Relaxed structures: Rh3Nb on amorphous SiO2

The learned potential PET-MAD made the oxide and the electrode by melting and quenching. DFT then relaxed the atoms toward forces of 0.1 eV/Å.

A periodic stack of oxide and electrode (Nb21O68Rh61Si34), relaxed in r2SCAN:
184
Lattice="10.5 0 0 0 10.5 0 0 0 25.137" pbc="T T T"
Si 6.59 4.72 0.274
O 8.883 2.483 0.363
Si 3.785 5.785 0.383
O 2.901 4.424 0.575
Si 4.041 0.003 0.808
O 5.298 5.483 0.801
O 5.42 9.621 0.76
Si 0.296 7.036 0.949
O 7.993 9.857 0.874
O 0.579 5.443 1.016
O 9.175 7.18 1.022
O 2.825 9.498 1.114
O 0.81 2.767 1.179
Si 1.534 4.215 1.418
O 7.716 4.924 1.431
O 3.288 6.889 1.432
Si 9.821 2.295 1.666
O 4.077 1.146 1.961
Si 8.366 6.253 2.08
O 1.056 7.878 2.126
Si 2.654 8.217 2.08
O 9.726 0.751 2.23
Si 8.271 10.487 2.337
O 7.232 1.204 2.56
O 9.283 3.31 2.809
O 7.179 7.062 2.816
O 1.8 4.231 3.013
O 9.518 6.027 3.198
O 5.487 3.018 3.299
Si 4.335 1.809 3.421
O 3.431 8.616 3.442
O 8.012 9.418 3.545
Si 6.628 1.947 3.862
O 2.926 2.148 4.136
Si 7.303 8.037 4.099
Si 1.78 3.294 4.327
O 5.393 0.946 4.398
Si 9.302 3.235 4.427
O 0.312 2.629 4.66
O 5.784 8.086 4.688
O 7.904 2.416 4.776
Si 9.66 6.204 4.796
Si 4.116 7.994 4.795
O 3.408 6.529 4.918
O 9.208 4.667 5.236
O 0.688 6.491 5.22
O 8.485 7.381 5.154
O 2.137 4.317 5.517
Si 2.177 5.98 5.914
O 3.672 8.867 6.084
Rh 2.524 0.38 6.658
Rh 8.124 0.493 6.877
Rh 5.429 1.067 7.44
Nb 8.678 8.585 7.392
Rh 0.157 10.333 7.432
Rh 1.838 3.41 7.506
Rh 4.682 3.63 7.517
Rh 9.489 4.655 7.602
Rh 6.293 8.902 7.701
Nb 10.004 2.19 7.965
Nb 3.072 8.606 8.01
Rh 2.845 5.938 8.091
Rh 0.384 7.472 8.315
Rh 7.45 2.947 8.399
Rh 7.658 6.383 8.532
Nb 3.168 1.459 8.62
Nb 7.178 0.402 9.182
Nb 5.657 4.839 9.297
Nb 0.79 5.047 9.309
Rh 4.85 7.285 9.312
Rh 9.615 9.551 9.701
Rh 1.701 10.104 9.699
Rh 4.542 9.933 9.77
Rh 5.385 2.185 9.866
Rh 1.121 2.417 9.935
Rh 3.277 4.005 9.893
Rh 8.828 4.416 10.142
Rh 7.001 8.513 10.224
Rh 9.159 1.671 10.259
Nb 9.241 7.113 10.339
Rh 2.208 7.539 10.322
Rh 6.895 5.861 11.237
Rh 3.139 1.455 11.479
Rh 4.039 6.111 11.595
Rh 0.478 5.875 11.74
Nb 0.401 0.632 11.88
Nb 7.351 2.377 11.868
Rh 8.22 10.301 11.913
Rh 5.55 0.506 11.976
Rh 5.134 3.747 11.998
Nb 5.13 8.254 12
Rh 2.729 9.422 12.041
Nb 2.223 3.801 12.145
Rh 10.187 3.24 12.169
Rh 0.109 8.578 12.195
Rh 7.841 7.846 12.75
Nb 8.715 5.223 13.043
Rh 2.077 7.184 13.346
Rh 6.088 5.883 13.646
Rh 9.245 1.503 13.848
Rh 1.499 1.897 13.782
Nb 4.54 2.051 13.832
Rh 3.483 4.928 13.922
Rh 4.441 9.776 14.064
Rh 7.354 3.481 14.217
Rh 9.923 6.997 14.217
Rh 6.806 0.771 14.28
Rh 0.749 4.708 14.264
Rh 9.142 9.521 14.343
Nb 1.656 9.715 14.516
Rh 4.282 7.209 14.841
Nb 6.573 8.576 14.824
Rh 5.243 4.186 15.562
Rh 3.298 1.024 15.745
Nb 9.752 3.264 15.666
Nb 2.521 3.462 15.861
Nb 1.722 6.821 15.868
Nb 7.404 5.816 15.978
Rh 0.675 1.27 16.199
Rh 8.553 0.736 16.295
Rh 0.28 8.948 16.395
Rh 3.181 8.893 16.415
Rh 5.607 10.38 16.484
Nb 6.633 2.272 16.577
Rh 8.13 8.619 16.646
Rh 9.665 6.534 16.789
Rh 5.686 7.363 16.991
Rh 3.568 5.554 17.094
Rh 0.917 4.692 17.268
Rh 4.275 2.771 17.566
Rh 8.694 4.197 17.599
Rh 6.153 4.668 17.867
O 7.548 9.729 19.27
O 9.39 1.132 19.543
O 1.771 1.432 19.704
O 6.617 6.845 19.775
O 4.389 2.165 19.95
O 6.939 1.883 20.014
Si 7.949 0.61 20.11
Si 7.054 8.387 20.112
O 1.34 5.333 20.247
Si 0.249 1.5 20.333
O 5.854 4.359 20.438
Si 3.021 1.738 20.726
Si 5.742 2.737 20.692
O 0.074 3.019 20.953
Si 6.474 5.764 21.036
O 6.012 9.09 21.21
Si 1.288 4.041 21.309
O 8.208 8.198 21.307
O 0.336 0.351 21.449
O 2.586 3.094 21.511
Si 1.615 6.352 21.536
O 3.132 6.863 21.487
O 7.951 0.233 21.721
O 7.905 5.311 21.66
O 3.384 0.547 21.759
O 0.713 7.622 21.947
O 5.558 6.514 22.151
Si 7.347 9.283 22.202
O 5.558 2.481 22.3
O 1.332 5.09 22.577
Si 4.167 7.18 22.688
Si 0.28 0.146 23.026
O 7.949 2.532 23.061
O 4.016 8.772 23.057
Si 8.502 5.423 23.171
Si 3.272 10.219 23.152
Si 10.384 7.869 23.327
O 9.184 6.837 23.371
O 9.798 9.397 23.373
O 1.705 10.086 23.503
O 10.403 1.595 23.644
Si 6.466 2.283 23.638
O 9.581 4.274 23.623
O 7.031 8.94 23.741
Si 9.277 2.715 23.945
O 3.741 6.356 24.014
O 7.204 5.425 24.111
O 6.488 0.822 24.271
O 3.836 0.57 24.43
O 0.788 7.605 24.648
O 6.123 3.254 24.892
Si 6.739 9.921 25.004

A periodic stack of oxide and electrode (Nb21O68Rh61Si34), relaxed in r2SCAN:
184
Lattice="10.5 0 0 0 10.5 0 0 0 26.9155" pbc="T T T"
O 2.126 7.321 0.067
O 6.699 7.476 0.31
O 5.279 5.192 0.504
Si 3.258 8.297 0.684
Si 5.072 3.659 0.978
O 9.197 3.819 1.114
O 6.556 3.047 1.179
Si 0.081 4.667 1.212
Si 5.728 6.575 1.228
O 7.158 9.929 1.221
O 1.419 3.78 1.464
O 4.372 7.429 1.483
O 2.638 9.381 1.7
Si 7.996 3.087 1.926
O 8.477 1.564 2.139
O 2.384 1.499 2.213
O 4.043 3.62 2.244
Si 2.507 3.092 2.443
Si 7.888 0.103 2.492
O 10.418 5.689 2.453
O 6.573 6.175 2.56
Si 2.435 0.003 2.825
O 9.088 9.618 2.914
O 7.706 3.863 3.324
O 1.063 10.167 3.584
O 6.865 0.304 3.727
Si 7.237 5.344 3.791
O 3.631 0.004 3.916
O 2.164 3.494 3.977
Si 10.171 6.22 3.953
O 0.076 7.768 4.011
Si 10.261 9.328 3.981
O 8.595 6.055 4.344
O 4.687 7.506 4.543
O 6.06 5.213 4.918
O 0.719 5.485 4.954
O 10.439 1.852 5.123
Si 1.986 4.527 5.204
Si 6.653 0.318 5.332
Si 4.793 6.094 5.401
Si 3.795 0.353 5.488
O 3.394 5.289 5.479
O 9.788 9.79 5.465
O 5.247 1.086 5.656
O 6.445 9.256 5.783
Si 5.073 8.402 5.888
Si 9.547 0.779 6.034
O 2.523 1.187 6.004
O 7.947 1.018 6.053
Si 1.15 1.987 6.249
O 3.884 9.429 6.284
O 1.573 3.547 6.469
O 5.165 6.997 6.77
O 0.135 1.125 7.303
Rh 1.444 3.666 8.844
Rh 4.011 2.625 8.95
Rh 8.066 5.625 9.036
Rh 5.622 7.181 9.086
Rh 3.651 5.296 9.156
Rh 1.882 7.094 9.245
Rh 10.385 8.842 9.166
Rh 9.128 3.042 9.259
Rh 2.727 9.663 9.251
Rh 8.239 0.204 9.426
Nb 0.034 0.875 9.568
Nb 5.909 4.487 9.631
Rh 8.023 8.097 9.614
Nb 0.014 5.441 9.79
Rh 6.671 2.158 9.904
Nb 4.758 0.659 10.298
Nb 4.071 8.02 10.69
Rh 6.318 9.305 10.934
Rh 2.333 1.14 11.008
Nb 3.055 3.677 11.045
Rh 0.496 3.202 11.18
Nb 1.251 8.864 11.219
Rh 8.498 4.393 11.461
Rh 9.451 7.031 11.526
Rh 8.907 1.739 11.61
Nb 6.856 6.643 11.566
Rh 9.425 9.665 11.658
Rh 4.297 5.771 11.813
Rh 1.65 6.341 11.84
Rh 5.767 3.501 11.956
Rh 6.51 0.969 12.452
Rh 4.136 9.965 12.479
Nb 0.704 0.744 12.966
Nb 0.062 4.938 13.096
Nb 4.074 1.954 13.284
Rh 7.479 8.594 13.277
Rh 1.838 3.092 13.545
Rh 2.247 8.517 13.566
Rh 8.265 5.896 13.668
Nb 8.211 3.075 13.779
Rh 4.92 7.732 13.845
Rh 8.719 0.42 13.94
Rh 5.65 5.134 13.922
Nb 10.096 8.026 13.924
Nb 3.031 5.855 14.09
Nb 5.935 10.19 14.625
Rh 3.021 0.219 14.775
Rh 6.029 2.467 14.76
Rh 10.25 2.161 15.122
Rh 0.546 10.005 15.185
Rh 3.783 3.757 15.35
Rh 0.938 4.669 15.496
Nb 6.904 7.226 15.635
Rh 7.395 4.65 15.831
Rh 1.453 7.219 15.828
Rh 8.622 9.168 15.941
Rh 9.397 6.523 15.957
Nb 3.78 8.506 16.22
Rh 2.026 2.212 16.331
Rh 4.699 6.045 16.275
Rh 7.772 1.386 16.492
Rh 4.57 1.032 16.633
Nb 9.524 3.728 17.107
Rh 6.311 9.498 17.074
Rh 5.763 3.373 17.315
Rh 2.141 10.337 17.328
Nb 10.122 0.64 17.398
Nb 2.571 4.492 17.576
Rh 0.388 5.833 17.947
Rh 0.165 8.65 17.861
Rh 7.92 7.58 18.015
Rh 2.628 7.545 18.204
Rh 5.252 7.525 18.262
Rh 7.662 4.883 18.388
Rh 0.879 2.534 18.598
Nb 6.231 1.094 18.665
Rh 3.585 2.478 18.68
Rh 4.558 5.169 18.744
Rh 4.279 9.879 18.701
Rh 8.318 10.084 18.751
Rh 8.578 2.371 18.898
O 9.121 6.213 19.376
Rh 6.001 3.095 19.862
Si 0.367 8.97 20.081
O 1.499 10.085 20.743
O 0.73 2.288 20.782
Si 9.792 6.327 20.836
O 9.439 9.578 20.852
O 0.381 7.531 20.95
O 0.093 4.933 21.15
Si 1.294 0.932 21.6
O 8.922 2.959 21.719
Si 10.455 3.442 21.683
O 8.61 6.474 21.95
O 6.322 2.749 22.118
O 7.951 0.521 22.39
O 2.525 1.63 22.427
Si 9.316 10.137 22.368
Si 7.811 2.098 22.497
O 3.401 6.953 22.493
O 6.222 7.438 22.649
O 0.097 0.594 22.665
O 3.094 4.317 22.923
O 0.665 3.353 23.146
Si 7.48 6.491 23.077
Si 2.234 2.982 23.322
O 6.819 5.051 23.347
Si 4.741 7.497 23.3
Si 6.396 3.552 23.599
Si 3.17 5.773 23.643
O 9.239 9.088 23.572
O 4.508 8.992 23.848
O 7.687 2.64 24.05
O 4.542 6.29 24.434
O 5.126 3.351 24.522
O 8.15 6.957 24.482
O 1.974 5.835 24.724
O 2.625 2.63 24.85
Si 9.207 8.128 24.861
O 4.509 0.818 25.009
O 0.188 7.596 25.173
Si 4.804 9.762 25.23
Si 4.143 2.339 25.314
O 6.346 9.588 25.651
Si 1.162 6.56 25.924
O 8.72 8.849 26.232
O 3.895 9.147 26.396
O 0.291 5.473 26.747
Si 7.229 8.958 26.844
O 4.297 2.707 26.857

A periodic stack of oxide and electrode (Nb21O68Rh61Si34), relaxed in r2SCAN:
184
Lattice="10.5 0 0 0 10.5 0 0 0 27.8515" pbc="T T T"
O 4.572 1.992 0.077
Si 8.88 7.996 0.852
O 2.497 0.739 1.045
O 7.481 8.796 0.95
Si 6 9.39 1.038
O 9.893 9.077 1.464
Si 5.114 1.826 1.582
O 5.873 0.404 1.701
O 9.14 6.628 1.716
O 5.294 8.287 1.974
O 0.295 0.799 2.204
O 5.745 3.252 2.152
O 1.265 6.478 2.332
O 3.465 4.878 2.395
Si 1.875 1.145 2.521
O 3.798 2.109 2.628
Si 9.836 10.128 2.67
Si 10.23 6.099 2.805
Si 4.352 3.655 2.976
O 10.174 4.495 3.039
Si 2.613 6.072 3.142
O 8.373 0.224 3.157
O 1.452 2.578 3.264
O 3.615 7.278 3.514
Si 5.121 7.86 3.497
O 2.433 0.038 3.603
Si 0.119 3.228 3.954
O 10.421 9.402 3.992
O 9.237 2.416 4.225
O 6.148 6.778 4.212
O 9.866 6.758 4.235
O 5.364 9.198 4.395
Si 8.268 1.141 4.516
O 4.523 3.944 4.536
O 2.08 5.585 4.569
O 6.715 1.534 4.914
Si 2.696 0.04 5.202
O 3.845 1.217 5.35
O 0.678 3.601 5.46
Si 10.309 9.809 5.549
O 9.007 0.291 5.719
Si 6.508 6.609 5.811
Si 9.717 6.876 5.834
O 1.206 0.107 5.907
Si 5.383 1.444 5.903
Si 1.52 4.913 5.906
O 3.396 9.249 5.954
Si 5.023 9.187 5.993
Si 4.54 4.185 6.139
O 8.11 6.533 6.111
O 10.05 8.401 6.324
O 5.667 5.337 6.401
O 0.373 5.919 6.529
O 5.79 7.886 6.584
O 5.633 0.028 6.71
O 5.2 2.822 6.739
O 2.988 4.544 6.664
Rh 9.873 2.263 8.031
Rh 2.034 1.863 8.586
Rh 6.229 5.285 9.002
Rh 5.358 0.053 9.108
Rh 2.714 4.539 9.139
Rh 5.718 7.807 9.112
Rh 8.359 3.863 9.379
Rh 8.816 6.54 9.448
Rh 0.098 8.415 9.412
Rh 7.88 1.126 9.486
Nb 10.462 0.441 9.618
Rh 2.493 9.913 9.552
Rh 2.842 7.354 9.729
Nb 0.438 3.628 9.875
Nb 7.852 9.117 9.977
Nb 3.749 2.014 10.277
Rh 5.99 3.227 10.501
Nb 4.352 5.762 10.766
Rh 0.886 5.98 10.884
Nb 4.64 8.909 11.032
Rh 6.876 6.596 11.15
Rh 6.029 0.666 11.418
Rh 0.779 1.832 11.593
Nb 8.583 2.47 11.62
Rh 2.645 3.918 11.735
Rh 8.999 5.042 11.668
Rh 9.431 7.78 11.662
Nb 1.391 8.643 11.682
Rh 9.354 10.485 11.84
Rh 3.126 0.364 12.048
Rh 7.042 8.954 12.496
Nb 6.336 4.526 12.603
Rh 2.692 6.465 12.824
Rh 4.87 2.395 13.065
Rh 5.215 7.082 13.094
Nb 0.49 4.351 13.252
Rh 7.529 1.077 13.592
Rh 0.957 10.243 13.557
Rh 2.233 2.252 13.745
Rh 8.002 6.64 13.714
Rh 0.159 6.794 13.68
Nb 5.137 10.266 13.8
Rh 3.116 8.806 13.866
Rh 10.122 1.944 13.981
Rh 8.268 3.806 13.977
Nb 3.628 4.469 14.172
Rh 9.096 9.166 14.178
Rh 6.111 5.27 15.09
Rh 6.431 8.338 15.24
Rh 3.957 6.748 15.305
Nb 6.411 2.509 15.409
Rh 3.924 2.394 15.649
Rh 0.979 8.302 15.589
Rh 9.538 5.311 15.659
Rh 1.644 5.445 15.702
Rh 2.391 0.318 15.767
Rh 7.804 0.118 16.093
Nb 10.343 0.13 16.112
Nb 1.236 2.929 16.098
Rh 9.031 2.749 16.25
Rh 5.151 0.117 16.256
Nb 8.818 7.733 16.252
Nb 3.344 8.736 16.873
Nb 4.232 4.443 17.272
Rh 7.073 4.354 17.333
Rh 5.626 6.858 17.31
Rh 0.318 6.854 17.787
Rh 2.784 2.052 17.936
Rh 5.5 2.189 17.9
Nb 6.413 9.152 17.903
Rh 3.002 6.578 18.024
Rh 1.24 9.466 17.998
Nb 9.584 4.529 18.12
Nb 7.99 1.639 18.246
Rh 0.105 1.677 18.237
Rh 1.52 4.367 18.202
Rh 8.046 6.803 18.32
Rh 8.942 9.621 18.359
Rh 4.17 10.289 18.69
Rh 5.501 5.119 19.236
Rh 4.925 7.838 19.531
Rh 7.802 3.614 19.683
O 9.034 9.117 20.481
O 1.383 8.492 20.949
Si 10.493 9.2 21.297
O 0.27 0.288 21.377
O 4.077 8.344 21.413
O 7.365 7.261 21.561
O 2.57 6.248 21.654
Si 5.66 7.281 21.68
O 5.135 5.681 21.842
Si 2.59 7.859 21.832
Si 8.246 8.567 21.865
O 0.796 2.628 22.321
Si 3.677 5.424 22.522
O 3.101 3.917 22.551
O 9.743 8.474 22.586
Si 0.31 1.148 22.725
O 7.352 9.595 22.768
Si 1.661 3.639 23.242
O 5.622 7.789 23.284
O 2.352 8.152 23.425
O 0.808 4.987 23.595
O 9.442 1.082 23.662
O 1.17 0.344 23.895
O 3.707 6.001 24.05
Si 6.508 8.913 24.013
O 1.929 2.897 24.648
Si 2.898 7.267 24.683
Si 10.346 0.401 24.888
O 9.714 6.66 24.939
O 5.541 9.903 24.88
O 7.61 8.261 25.026
Si 0.472 5.642 25.06
O 1.697 6.592 25.545
O 9.898 9.464 25.459
Si 9.107 8.028 25.59
O 3.719 8.206 25.711
O 0.051 1.564 26.022
Si 1.044 2.874 25.999
O 0.303 4.339 26.073
Si 4.468 9.592 26.074
O 3.376 0.277 26.37
O 2.131 2.611 27.162
O 9.107 7.665 27.164
O 5.306 9.405 27.449
Si 3.106 1.379 27.539
